Relaxed point defects in Mg2Cu3Zn (R-3m)

Each is one defect in a periodic cell, named by the atoms that it adds and removes. Nearby atoms may have rearranged, and its site needn't be the most stable one. Unless it was free, the lattice is the bulk crystal's, which may come from another functional.

One interstitial H atom (Cu18HMg12Zn6), relaxed in r2SCAN with the lattice free:
37
Lattice="0.0014 8.6538 -0.0019 7.4937 -12.9794 0 9.9956 -11.5349 -8.0542" pbc="T T T"
Mg 12.495 -12.976 -7.558
Mg 9.997 -8.651 -7.558
Mg 14.994 -17.303 -7.374
Cu 13.741 -15.139 -6.066
Cu 14.996 -12.976 -6.062
Cu 11.244 -10.815 -6.086
Cu 13.745 -10.816 -6.094
Cu 12.493 -8.648 -6.094
Cu 8.748 -6.49 -6.066
Cu 11.248 -6.485 -6.062
Cu 9.995 -4.324 -6.065
Cu 8.747 -2.162 -6.065
Mg 12.494 -12.977 -4.586
Mg 9.996 -8.651 -4.586
Mg 7.498 -4.324 -4.506
Zn 12.498 -10.091 -4.106
Zn 9.994 -5.767 -4.055
Zn 7.497 -1.442 -4.055
Mg 9.996 -11.535 -3.552
Mg 7.501 -7.218 -3.548
Mg 4.993 -2.875 -3.548
Cu 6.278 -5.029 -2.085
Cu 4.997 1.4 -2.098
Cu 3.712 3.627 -2.098
Cu 10.001 -15.859 -2.038
Cu 6.254 -9.369 -2.038
Cu 8.744 -9.378 -2.038
Cu 8.747 -5.055 -2.031
Cu 7.49 -2.878 -2.031
Cu 3.745 -0.719 -2.038
H 4.992 -5.772 -1.301
Mg 7.504 -7.216 -0.532
Mg 4.997 -2.873 -0.532
Mg 2.492 1.438 -0.543
Zn 7.493 -4.328 -0.025
Zn 5.005 -0.007 -0.029
Zn 2.497 4.337 -0.029
